Relaxed structures from a DFT study of the reaction C (adatom) + Si (top layer) → C (top layer) + Si (adatom) (an adatom's exchange into the top layer) on clean Si0.75Ge0.25(001)-2×1, strained to the lattice of Si (−1.0%)

They can include metastable forms and reference structures, such as a clean host or a free molecule. Learned potentials proposed many of the starting structures, and made any amorphous part.

A slab (CGe27H32Si85), relaxed in r2SCAN+rVV10 with the first 64 atoms held:
145
Lattice="15.3748 0 0 0 15.3748 0 0 0 22.5" pbc="T T F"
H 1.922 0.796 6.033
H 5.766 0.796 6.033
H 9.609 0.796 6.033
H 13.453 0.758 6
H 1.922 3.047 6.033
H 5.766 3.047 6.033
H 9.609 3.047 6.033
H 13.453 3.085 6
H 1.922 4.64 6.033
H 5.766 4.64 6.033
H 9.609 4.602 6
H 13.453 4.602 6
H 1.922 6.891 6.033
H 5.766 6.891 6.033
H 9.609 6.929 6
H 13.453 6.929 6
H 1.922 8.446 6
H 5.766 8.483 6.033
H 9.609 8.483 6.033
H 13.453 8.483 6.033
H 5.766 10.735 6.033
H 9.609 10.735 6.033
H 13.453 10.735 6.033
H 1.922 10.773 6
H 1.922 12.327 6.033
H 5.766 12.327 6.033
H 9.609 12.327 6.033
H 13.453 12.327 6.033
H 1.922 14.579 6.033
H 5.766 14.579 6.033
H 9.609 14.579 6.033
H 13.453 14.579 6.033
Si 1.922 1.922 7.009
Si 5.766 1.922 7.009
Si 9.609 1.922 7.009
Ge 13.453 1.922 7.009
Si 1.922 5.766 7.009
Si 5.766 5.766 7.009
Ge 9.609 5.766 7.009
Ge 13.453 5.766 7.009
Ge 1.922 9.609 7.009
Si 5.766 9.609 7.009
Si 9.609 9.609 7.009
Si 13.453 9.609 7.009
Si 1.922 13.453 7.009
Si 5.766 13.453 7.009
Si 9.609 13.453 7.009
Si 13.453 13.453 7.009
Si 0 1.922 8.391
Ge 3.844 1.922 8.391
Si 7.687 1.922 8.391
Si 11.531 1.922 8.391
Ge 0 5.766 8.391
Si 3.844 5.766 8.391
Si 7.687 5.766 8.391
Si 11.531 5.766 8.391
Si 0 9.609 8.391
Si 3.844 9.609 8.391
Si 7.687 9.609 8.391
Si 11.531 9.609 8.391
Ge 0 13.453 8.391
Ge 3.844 13.453 8.391
Si 7.687 13.453 8.391
Si 11.531 13.453 8.391
Si 7.643 3.839 9.748
Si 3.869 11.499 9.74
Si 7.71 11.533 9.739
Si 11.585 11.526 9.725
Ge 3.838 0.004 9.829
Ge 11.56 0.009 9.78
Si 15.325 0.025 9.773
Si 11.578 3.834 9.757
Si 15.357 3.819 9.77
Si 3.89 3.864 9.776
Si 3.863 7.697 9.766
Ge 7.631 7.689 9.81
Ge 11.505 7.694 9.801
Si 15.351 7.714 9.767
Si 0.018 11.502 9.754
Si 7.647 15.373 9.762
Si 1.937 3.845 11.042
Si 1.91 7.7 11.049
Si 1.953 11.517 11.042
Si 9.667 11.527 11.021
Si 1.851 -0.001 11.103
Si 9.584 0 11.067
Ge 9.601 3.824 11.099
Si 13.464 0.01 11.24
Si 5.788 3.846 11.215
Si 13.47 3.822 11.2
Si 9.563 7.73 11.178
Ge 5.78 11.516 11.175
Ge 13.495 11.511 11.208
Si 5.764 15.365 11.216
Si 5.713 7.715 11.258
Ge 13.461 7.709 11.26
Si 9.653 13.448 12.338
Si 1.897 1.939 12.394
Si 1.9 5.768 12.37
Si 1.929 9.615 12.399
Si 1.92 13.426 12.394
Si 9.563 1.848 12.487
Si 9.613 5.778 12.459
Si 9.608 9.689 12.468
Si 13.428 1.933 12.616
Si 5.675 13.455 12.565
Si 13.523 13.459 12.604
Ge 5.713 1.904 12.672
Ge 13.447 5.72 12.699
Ge 5.716 5.768 12.673
Si 13.455 9.623 12.706
Ge 5.804 9.628 12.752
Si 7.735 13.423 13.628
Si 11.452 2.035 13.918
Si 3.673 2.075 13.94
Si 3.671 5.657 13.941
Si 0.13 5.871 13.943
Si 0.103 9.511 13.929
Si 3.737 13.313 13.916
Ge 11.545 13.25 13.94
Si 0.105 13.527 13.926
Ge 0.047 1.827 13.972
Si 11.405 5.635 13.99
Ge 7.775 5.927 14.023
Si 3.716 9.722 13.966
Si 11.453 9.726 13.962
Ge 7.715 1.671 14.114
Si 7.868 9.794 14.064
Si 1.01 3.861 14.718
Si 2.822 7.699 14.673
Si 10.577 7.704 14.691
Si 0.981 11.52 14.695
Si 10.844 15.334 14.729
Ge 2.848 15.362 14.721
Ge 8.684 3.806 14.904
Si 8.765 11.766 15.198
Si 8.598 15.056 15.279
Si 3.23 3.862 15.438
Si 0.606 7.698 15.39
Si 8.388 7.847 15.392
Si 0.555 15.317 15.441
Si 11.017 3.805 15.461
Si 11.132 11.479 15.543
C 7.997 13.365 15.459
Ge 3.268 11.537 15.554

A slab (CGe27H32Si85), relaxed in r2SCAN+rVV10 with the first 64 atoms held:
145
Lattice="15.3748 0 0 0 15.3748 0 0 0 22.5" pbc="T T F"
H 1.922 0.796 6.033
H 5.766 0.796 6.033
H 9.609 0.796 6.033
H 13.453 0.758 6
H 1.922 3.047 6.033
H 5.766 3.047 6.033
H 9.609 3.047 6.033
H 13.453 3.085 6
H 1.922 4.64 6.033
H 5.766 4.64 6.033
H 9.609 4.602 6
H 13.453 4.602 6
H 1.922 6.891 6.033
H 5.766 6.891 6.033
H 9.609 6.929 6
H 13.453 6.929 6
H 1.922 8.446 6
H 5.766 8.483 6.033
H 9.609 8.483 6.033
H 13.453 8.483 6.033
H 5.766 10.735 6.033
H 9.609 10.735 6.033
H 13.453 10.735 6.033
H 1.922 10.773 6
H 1.922 12.327 6.033
H 5.766 12.327 6.033
H 9.609 12.327 6.033
H 13.453 12.327 6.033
H 1.922 14.579 6.033
H 5.766 14.579 6.033
H 9.609 14.579 6.033
H 13.453 14.579 6.033
Si 1.922 1.922 7.009
Si 5.766 1.922 7.009
Si 9.609 1.922 7.009
Ge 13.453 1.922 7.009
Si 1.922 5.766 7.009
Si 5.766 5.766 7.009
Ge 9.609 5.766 7.009
Ge 13.453 5.766 7.009
Ge 1.922 9.609 7.009
Si 5.766 9.609 7.009
Si 9.609 9.609 7.009
Si 13.453 9.609 7.009
Si 1.922 13.453 7.009
Si 5.766 13.453 7.009
Si 9.609 13.453 7.009
Si 13.453 13.453 7.009
Si 0 1.922 8.391
Ge 3.844 1.922 8.391
Si 7.687 1.922 8.391
Si 11.531 1.922 8.391
Ge 0 5.766 8.391
Si 3.844 5.766 8.391
Si 7.687 5.766 8.391
Si 11.531 5.766 8.391
Si 0 9.609 8.391
Si 3.844 9.609 8.391
Si 7.687 9.609 8.391
Si 11.531 9.609 8.391
Ge 0 13.453 8.391
Ge 3.844 13.453 8.391
Si 7.687 13.453 8.391
Si 11.531 13.453 8.391
Si 11.546 3.838 9.743
Si 7.594 3.851 9.726
Si 11.538 11.536 9.745
Si 7.656 15.364 9.741
Si -0.002 0.017 9.756
Ge 11.573 0.004 9.794
Si 15.339 3.828 9.754
Si 3.833 3.87 9.765
Si 0.011 7.709 9.779
Si 3.899 7.693 9.752
Ge 7.695 7.679 9.814
Ge 11.571 7.683 9.798
Si 3.845 11.507 9.761
Si 7.679 11.538 9.758
Si 15.342 11.509 9.774
Ge 3.901 15.372 9.836
Ge 9.543 3.834 11.048
Si 1.964 7.693 11.046
Si 1.909 0.008 11.081
Si 1.887 3.84 11.056
Si 1.907 11.525 11.053
Si 9.62 11.538 11.07
Si 9.565 15.357 11.058
Si 13.45 3.843 11.155
Si 5.717 3.875 11.174
Si 9.654 7.643 11.176
Si 5.762 7.697 11.224
Ge 5.752 11.545 11.222
Si 5.833 15.355 11.247
Si 13.526 15.366 11.208
Ge 13.512 7.688 11.299
Ge 13.422 11.533 11.256
Si 1.907 1.923 12.4
Si 9.53 1.871 12.391
Si 1.91 5.767 12.381
Si 1.929 9.609 12.396
Si 9.648 9.622 12.419
Si 1.932 13.454 12.384
Si 9.638 13.476 12.423
Si 13.526 1.935 12.511
Si 9.657 5.707 12.505
Ge 5.709 1.953 12.609
Ge 13.439 5.675 12.739
Ge 5.742 5.777 12.659
Ge 5.792 9.59 12.714
Si 13.465 9.621 12.735
Si 5.775 13.467 12.666
Si 13.516 13.505 12.664
Si 11.485 1.931 13.605
Si 3.699 1.841 13.929
Si 3.702 5.883 13.935
Si 0.124 9.728 13.949
Si 0.133 13.338 13.928
Si 7.798 13.36 13.91
Si 3.751 13.598 13.905
Ge 0.054 2.036 13.981
Ge 7.681 2.148 14.044
Si 0.143 5.643 13.961
Ge 7.782 5.691 14.033
Si 3.721 9.463 13.953
Si 11.447 9.484 13.978
Si 7.865 9.755 13.972
Ge 11.515 13.661 14.036
Si 11.405 5.583 14.074
Si 8.407 0.055 14.749
Si 2.83 3.864 14.67
Si 0.995 7.689 14.679
Si 8.733 7.731 14.72
Ge 2.88 11.541 14.737
Si 10.571 11.545 14.749
Si 0.995 15.36 14.69
Si 10.55 3.577 15.225
Si 10.664 0.274 15.276
C 11.297 1.956 15.444
Si 10.94 7.595 15.36
Si 3.207 7.672 15.416
Si 0.58 11.541 15.433
Si 8.34 11.586 15.41
Ge 3.284 0.018 15.525
Si 0.636 3.877 15.474
Ge 8.136 3.901 15.744

A slab (CGe27H32Si85), relaxed in r2SCAN+rVV10 with the first 64 atoms held:
145
Lattice="15.3748 0 0 0 15.3748 0 0 0 22.5" pbc="T T F"
H 1.922 0.796 6.033
H 5.766 0.796 6.033
H 9.609 0.796 6.033
H 13.453 0.758 6
H 1.922 3.047 6.033
H 5.766 3.047 6.033
H 9.609 3.047 6.033
H 13.453 3.085 6
H 1.922 4.64 6.033
H 5.766 4.64 6.033
H 9.609 4.602 6
H 13.453 4.602 6
H 1.922 6.891 6.033
H 5.766 6.891 6.033
H 9.609 6.929 6
H 13.453 6.929 6
H 1.922 8.446 6
H 5.766 8.483 6.033
H 9.609 8.483 6.033
H 13.453 8.483 6.033
H 5.766 10.735 6.033
H 9.609 10.735 6.033
H 13.453 10.735 6.033
H 1.922 10.773 6
H 1.922 12.327 6.033
H 5.766 12.327 6.033
H 9.609 12.327 6.033
H 13.453 12.327 6.033
H 1.922 14.579 6.033
H 5.766 14.579 6.033
H 9.609 14.579 6.033
H 13.453 14.579 6.033
Si 1.922 1.922 7.009
Si 5.766 1.922 7.009
Si 9.609 1.922 7.009
Ge 13.453 1.922 7.009
Si 1.922 5.766 7.009
Si 5.766 5.766 7.009
Ge 9.609 5.766 7.009
Ge 13.453 5.766 7.009
Ge 1.922 9.609 7.009
Si 5.766 9.609 7.009
Si 9.609 9.609 7.009
Si 13.453 9.609 7.009
Si 1.922 13.453 7.009
Si 5.766 13.453 7.009
Si 9.609 13.453 7.009
Si 13.453 13.453 7.009
Si 0 1.922 8.391
Ge 3.844 1.922 8.391
Si 7.687 1.922 8.391
Si 11.531 1.922 8.391
Ge 0 5.766 8.391
Si 3.844 5.766 8.391
Si 7.687 5.766 8.391
Si 11.531 5.766 8.391
Si 0 9.609 8.391
Si 3.844 9.609 8.391
Si 7.687 9.609 8.391
Si 11.531 9.609 8.391
Ge 0 13.453 8.391
Ge 3.844 13.453 8.391
Si 7.687 13.453 8.391
Si 11.531 13.453 8.391
Si 7.577 3.849 9.709
Si 11.568 3.842 9.726
Si 11.533 11.532 9.744
Si 7.674 -0.001 9.762
Ge 11.584 0 9.795
Si 15.353 0.027 9.778
Si 15.329 3.818 9.764
Si 3.83 3.868 9.769
Si 0.014 7.709 9.775
Si 3.9 7.69 9.755
Ge 7.68 7.686 9.798
Ge 11.583 7.687 9.784
Si 3.851 11.509 9.77
Si 7.667 11.53 9.752
Si 15.344 11.506 9.773
Ge 3.904 15.37 9.841
Ge 9.551 3.862 10.974
Si 1.965 7.694 11.047
Si 1.905 0.007 11.082
Si 9.6 -0.001 11.083
Si 1.883 3.838 11.06
Si 9.647 7.696 11.124
Si 1.907 11.528 11.056
Si 9.602 11.535 11.052
Si 13.441 3.815 11.185
Si 5.718 3.853 11.179
Si 5.765 7.689 11.231
Ge 5.761 11.55 11.244
Ge 13.423 11.525 11.247
Si 13.499 0.011 11.258
Ge 13.517 7.691 11.29
Si 5.84 15.346 11.261
Si 9.563 1.953 12.345
Si 1.898 1.921 12.403
Si 9.654 5.744 12.386
Si 1.908 5.769 12.382
Si 1.93 9.61 12.396
Si 9.651 9.631 12.42
Si 1.931 13.456 12.391
Si 9.615 13.453 12.403
Ge 5.706 1.94 12.632
Si 13.413 1.942 12.625
Ge 5.735 5.75 12.659
Ge 13.44 5.682 12.716
Ge 5.798 9.579 12.724
Si 13.464 9.615 12.731
Si 5.805 13.474 12.709
Si 13.504 13.483 12.658
Si 11.35 2.138 13.8
Si 3.687 1.824 13.944
Si 3.696 5.872 13.942
Si 0.124 9.724 13.948
Si 0.121 13.332 13.929
Si 3.753 13.593 13.913
Ge 0.037 2.029 13.977
Ge 7.765 2.008 13.957
Si 11.354 5.531 13.956
Si 0.134 5.645 13.96
Ge 7.837 5.676 13.967
Si 11.451 9.447 13.981
Si 3.722 9.456 13.955
Si 7.874 9.718 13.984
Si 7.836 13.326 13.967
Ge 11.48 13.628 13.979
C 11.12 3.814 14.7
Si 2.827 3.85 14.68
Si 0.994 7.686 14.682
Si 8.77 7.701 14.732
Ge 2.88 11.534 14.739
Si 10.578 11.52 14.745
Si 0.978 15.352 14.701
Si 8.714 15.364 14.686
Si 10.977 7.509 15.334
Si 10.911 0.262 15.391
Si 3.209 7.666 15.42
Si 0.581 11.535 15.433
Si 8.348 11.533 15.442
Ge 3.266 0.002 15.538
Ge 8.483 3.812 15.516
Si 0.631 3.872 15.463
Si 10.812 3.03 16.285
